Relaxed surfaces of Ti4Cr2Ge5 (Ibam)

Miller indices refer to the conventional cell with roughly a = 16.6 Å, b = 7.8 Å, c = 5.2 Å. A slab's termination, or an adsorbate's site, needn't be the most stable one. Unless it was free, the lattice is the bulk crystal's, which may come from another functional.

A (110) slab (16 Cr, 40 Ge and 32 Ti atoms), relaxed in r2SCAN:
88
Lattice="5.0741 0 0 0 18.3905 0 0 0 28.6155" pbc="T T F"
Ge 2.537 3.415 7.249
Ge 0 12.611 7.249
Ge 0 5.959 8.045
Ge 2.537 15.154 8.045
Ge 0 0.906 8.199
Ti 0 3.428 8.195
Ge 2.537 10.101 8.199
Ti 2.537 12.624 8.195
Cr 1.248 8.037 8.733
Cr 3.826 8.037 8.733
Cr 1.289 17.232 8.733
Cr 3.785 17.232 8.733
Ti 2.537 1.553 9.008
Ti 2.537 5.284 9.006
Ti 0 10.748 9.008
Ti 0 14.48 9.006
Ge 1.27 3.354 10.617
Ge 3.804 3.354 10.617
Ge 1.267 12.55 10.617
Ge 3.807 12.55 10.617
Ti 0 5.895 10.667
Ti 2.537 15.091 10.667
Ge 2.537 7.284 10.782
Ge 0 16.48 10.782
Ti 0 0.877 10.941
Ge 0 8.865 10.856
Ti 2.537 10.073 10.941
Ge 2.537 18.06 10.856
Ti 2.537 5.153 12.115
Ti 0 14.348 12.115
Ti 2.537 1.701 12.525
Ti 0 10.897 12.525
Ti 0 3.322 12.949
Ti 2.537 12.518 12.949
Cr 1.24 8.001 12.962
Cr 3.834 8.001 12.962
Cr 1.297 17.196 12.962
Cr 3.777 17.196 12.962
Ge 0 5.823 13.211
Ge 2.537 15.018 13.211
Ge 0 0.89 13.658
Ge 2.537 10.086 13.658
Ge 2.537 3.725 14.157
Ge 0 12.92 14.157
Ge 2.537 6.463 14.458
Ge 0 15.658 14.458
Ge 2.537 0.102 14.958
Ge 0 9.298 14.958
Ge 0 4.365 15.404
Ge 2.537 13.56 15.404
Cr 1.24 2.187 15.654
Cr 3.834 2.187 15.654
Ti 0 6.866 15.667
Cr 1.297 11.382 15.654
Cr 3.777 11.382 15.654
Ti 2.537 16.061 15.667
Ti 2.537 8.487 16.091
Ti 0 17.682 16.091
Ti 2.537 5.035 16.501
Ti 0 14.231 16.501
Ti 2.537 0.115 17.674
Ti 0 9.311 17.674
Ge 0 1.323 17.76
Ge 2.537 2.904 17.833
Ge 2.537 10.518 17.76
Ge 0 12.099 17.833
Ti 0 4.293 17.949
Ti 2.537 13.488 17.949
Ge 1.27 6.834 17.998
Ge 3.804 6.834 17.998
Ge 1.267 16.029 17.998
Ge 3.807 16.029 17.998
Ti 2.537 4.904 19.609
Ti 2.537 8.635 19.607
Ti 0 14.099 19.609
Ti 0 17.83 19.607
Cr 1.248 2.151 19.882
Cr 3.826 2.151 19.882
Cr 1.289 11.346 19.882
Cr 3.785 11.346 19.882
Ge 2.537 0.087 20.416
Ti 0 6.76 20.421
Ge 0 9.282 20.416
Ti 2.537 15.955 20.421
Ge 0 4.229 20.57
Ge 2.537 13.424 20.57
Ge 2.537 6.773 21.366
Ge 0 15.968 21.366

A (100) slab (16 Cr, 40 Ge and 32 Ti atoms, net moment 1 μB), relaxed in r2SCAN:
88
Lattice="7.9028 0 0 0 10.1482 0 0 0 31.3059" pbc="T T F"
Ge 3.919 8.898 7.644
Ge 3.822 6.288 7.652
Ge 1.096 2.612 8.341
Ge 0.777 7.775 8.326
Ge 7.091 9.956 8.308
Ti 1.872 0.094 8.39
Ti 6.447 2.304 8.378
Ge 6.949 4.956 8.356
Ti 1.667 5.183 8.356
Ti 6.012 7.474 8.352
Ti 4.857 5.07 9.841
Ti 4.916 10.107 9.808
Ti 3.062 2.554 9.93
Ti 2.912 7.653 9.859
Cr 0.034 1.291 10.426
Cr 7.862 6.358 10.442
Cr 0.039 3.825 10.504
Cr 7.884 8.881 10.532
Ge 5.569 2.541 10.793
Ge 2.355 5.086 10.836
Ge 2.384 0.021 10.866
Ge 5.496 7.597 10.853
Ge 6.356 0.021 12.111
Ge 1.557 2.53 12.142
Ge 6.344 5.083 12.114
Ge 1.536 7.6 12.13
Cr 3.997 1.264 12.455
Cr 3.96 3.804 12.454
Cr 3.927 6.334 12.459
Cr 3.942 8.876 12.461
Ti 7.034 2.541 13.287
Ti 0.858 5.073 13.29
Ti 7.033 7.613 13.281
Ti 0.86 10.146 13.292
Ge 3.198 0.005 14.479
Ge 4.707 2.542 14.481
Ge 3.193 5.066 14.482
Ge 4.704 7.61 14.471
Ti 5.856 0.001 14.601
Ti 2.053 2.536 14.616
Ti 5.854 5.075 14.6
Ti 2.048 7.611 14.606
Ge 0 1.269 15.652
Ge 0 3.805 15.655
Ge 0 6.343 15.651
Ge 0 8.879 15.653
Ti 2.047 -0.001 16.705
Ti 5.855 2.538 16.7
Ti 2.049 5.073 16.706
Ti 5.85 7.612 16.69
Ge 3.199 2.539 16.835
Ge 4.71 5.082 16.824
Ge 3.196 7.606 16.825
Ge 4.705 10.143 16.827
Ti 7.043 0.002 18.014
Ti 0.87 2.535 18.025
Ti 7.045 5.075 18.015
Ti 0.868 7.607 18.019
Cr 3.961 1.272 18.845
Cr 3.976 3.814 18.847
Cr 3.942 6.344 18.852
Cr 3.906 8.884 18.851
Ge 6.367 2.548 19.175
Ge 1.559 5.065 19.192
Ge 6.346 7.618 19.164
Ge 1.547 10.127 19.195
Ge 5.518 10.128 20.44
Ge 2.407 2.551 20.453
Ge 5.548 5.062 20.47
Ge 2.334 7.607 20.513
Cr 0.018 1.268 20.774
Cr 7.864 6.323 20.802
Cr 0.041 3.79 20.864
Cr 7.869 8.857 20.88
Ti 4.99 2.495 21.447
Ti 4.84 7.594 21.376
Ti 2.986 0.041 21.498
Ti 3.046 5.078 21.465
Ti 6.236 4.965 22.95
Ge 0.953 5.193 22.95
Ti 1.456 7.845 22.928
Ti 6.03 10.054 22.916
Ge 0.812 0.192 22.998
Ge 7.126 2.373 22.98
Ti 1.891 2.675 22.954
Ge 6.807 7.536 22.965
Ge 3.984 1.25 23.662
Ge 4.081 3.861 23.654

A (010) slab (16 Cr, 40 Ge and 32 Ti atoms, net moment 2.7 μB), relaxed in r2SCAN with the first 40 atoms held:
88
Lattice="5.0741 0 0 0 16.6059 0 0 0 30.3579" pbc="T T F"
Ge 0 3.539 11.621
Ge 2.537 13.067 11.621
Ti 2.537 2.36 12.35
Ti 0 14.246 12.35
Ge 0 7.13 12.448
Ge 2.537 9.476 12.448
Ge 1.269 0 13.203
Ge 3.806 0 13.203
Cr 1.269 5.108 13.203
Cr 3.806 5.108 13.203
Cr 1.269 11.498 13.203
Cr 3.806 11.498 13.203
Ge 2.537 7.13 13.959
Ge 0 9.476 13.959
Ti 0 2.36 14.057
Ti 2.537 14.246 14.057
Ge 2.537 3.539 14.786
Ge 0 13.067 14.786
Ti 0 7.252 15.105
Ti 2.537 9.354 15.105
Ti 2.537 1.051 15.253
Ti 0 15.555 15.253
Ge 0 4.764 15.572
Ge 2.537 11.842 15.572
Ti 2.537 5.943 16.301
Ti 0 10.663 16.301
Ge 0 1.173 16.399
Ge 2.537 15.433 16.399
Cr 1.269 3.195 17.155
Cr 3.806 3.195 17.155
Ge 1.269 8.303 17.155
Ge 3.806 8.303 17.155
Cr 1.269 13.411 17.155
Cr 3.806 13.411 17.155
Ge 2.537 1.173 17.91
Ge 0 15.433 17.91
Ti 0 5.943 18.008
Ti 2.537 10.663 18.008
Ge 2.537 4.764 18.737
Ge 0 11.842 18.737
Ti 2.528 0.937 7.697
Ti 5.065 15.669 7.697
Ge 0.001 1.641 7.829
Ge 0 5.177 7.776
Ge 2.537 11.429 7.776
Ge 2.538 14.965 7.829
Ti 2.541 5.904 8.496
Ti 0.004 10.702 8.496
Ge 1.27 8.305 9.03
Ge 3.807 8.301 9.03
Cr 1.253 3.373 9.212
Cr 3.835 3.367 9.225
Cr 1.298 13.239 9.225
Cr 3.79 13.233 9.212
Ge 2.53 1.346 10.078
Ge 5.067 15.26 10.078
Ti 0.002 6.018 10.229
Ti 2.539 10.588 10.229
Ti 5.071 1.02 10.936
Ge 2.538 4.813 10.905
Ge 0.001 11.793 10.905
Ti 2.534 15.586 10.936
Ti 2.536 7.331 11.24
Ti 5.073 9.275 11.24
Ti 5.073 0.972 19.118
Ti 2.536 15.634 19.118
Ti 2.534 7.283 19.421
Ti 5.071 9.323 19.421
Ge 0.001 3.49 19.453
Ge 2.538 13.116 19.453
Ti 2.539 2.285 20.129
Ti 0.002 14.321 20.129
Ge 5.067 6.957 20.28
Ge 2.53 9.649 20.28
Cr 1.298 4.936 21.133
Cr 3.79 4.93 21.146
Cr 1.253 11.676 21.146
Cr 3.835 11.67 21.133
Ge 1.27 0.002 21.327
Ge 3.807 16.604 21.327
Ti 0.004 2.399 21.862
Ti 2.541 14.207 21.862
Ge 2.538 6.662 22.529
Ge 0.001 9.944 22.529
Ge 2.537 3.126 22.581
Ge 0 13.48 22.581
Ti 5.065 7.366 22.661
Ti 2.528 9.24 22.661

A (210) slab (16 Cr, 40 Ge and 32 Ti atoms, net moment 6.3 μB), relaxed in r2SCAN with the first 34 atoms held:
88
Lattice="5.0741 0 0 0 22.9254 0 0 0 26.2989" pbc="T T F"
Cr 1.269 0.41 11.059
Cr 3.806 0.41 11.059
Ti 0 13.066 11.101
Ti 2.537 14.839 11.065
Ge 0 18.282 11.457
Ge 1.269 5.448 11.718
Ge 3.806 5.448 11.718
Ge 0 15.541 11.98
Ti 0 20.757 12.335
Cr 1.269 10.487 12.378
Cr 3.806 10.487 12.378
Ge 2.537 12.715 12.442
Ti 2.537 18.983 12.372
Ti 2.537 7.623 12.479
Ti 0 3.151 12.727
Ge 2.537 1.794 13.012
Ge 2.537 16.582 13.074
Ge 0 8.501 13.225
Ge 0 0.364 13.287
Ti 2.537 21.933 13.572
Ti 0 17.461 13.82
Ti 0 6.1 13.927
Ge 0 12.369 13.857
Cr 1.269 14.597 13.921
Cr 3.806 14.597 13.921
Ti 2.537 4.327 13.964
Ge 2.537 9.543 14.319
Ge 1.269 19.635 14.581
Ge 3.806 19.635 14.581
Ge 2.537 6.802 14.842
Cr 1.269 1.749 15.24
Cr 3.806 1.749 15.24
Ti 0 10.245 15.234
Ti 2.537 12.018 15.198
Ge 2.539 11.274 7.221
Ge 5.064 17.839 7.587
Ti 0.001 11.872 7.882
Ti 2.511 16.637 8.052
Ti 5.06 0.78 8.312
Ge 0.003 7.067 8.304
Cr 1.265 9.293 8.282
Cr 3.811 9.293 8.284
Ge 2.539 4.119 8.408
Ti 2.523 21.945 8.637
Ge 3.8 14.044 8.814
Ge 1.271 14.056 8.799
Ge 2.535 1.513 8.924
Ti 5.072 4.804 9.375
Cr 1.231 19.221 9.433
Ge 5.057 21.469 9.429
Ti 2.537 6.562 9.508
Cr 3.749 19.247 9.478
Ti 0 16.269 9.593
Ti 2.539 11.832 9.884
Ge 0.004 2.439 10.24
Ge 0 10.618 10.152
Ge 2.512 17.271 10.448
Ge 2.538 9.115 10.476
Ti 0 7.815 10.819
Ti 2.537 3.282 10.891
Ge 2.528 21.097 11.077
Ge 5.065 3.987 15.222
Ti 0 21.802 15.408
Ti 2.537 17.269 15.48
Ge 0.001 15.969 15.823
Ge 5.049 7.812 15.851
Ge 2.537 14.466 16.147
Ge 2.541 22.645 16.059
Ti 0.002 13.252 16.415
Ti 2.537 8.815 16.706
Cr 1.211 5.837 16.821
Ti 0 18.521 16.791
Ge 2.52 3.615 16.87
Cr 3.768 5.863 16.866
Ti 2.535 20.28 16.924
Ge 5.072 0.645 17.375
Ge 1.263 11.04 17.485
Ge 3.808 11.028 17.499
Ti 5.06 3.139 17.662
Ge 0.002 20.965 17.891
Ti 2.523 1.379 17.987
Cr 1.274 15.791 18.015
Cr 3.802 15.791 18.016
Ge 2.54 18.017 17.995
Ti 5.048 8.447 18.247
Ti 2.538 13.211 18.416
Ge 2.527 7.245 18.712
Ge 0.002 13.809 19.078
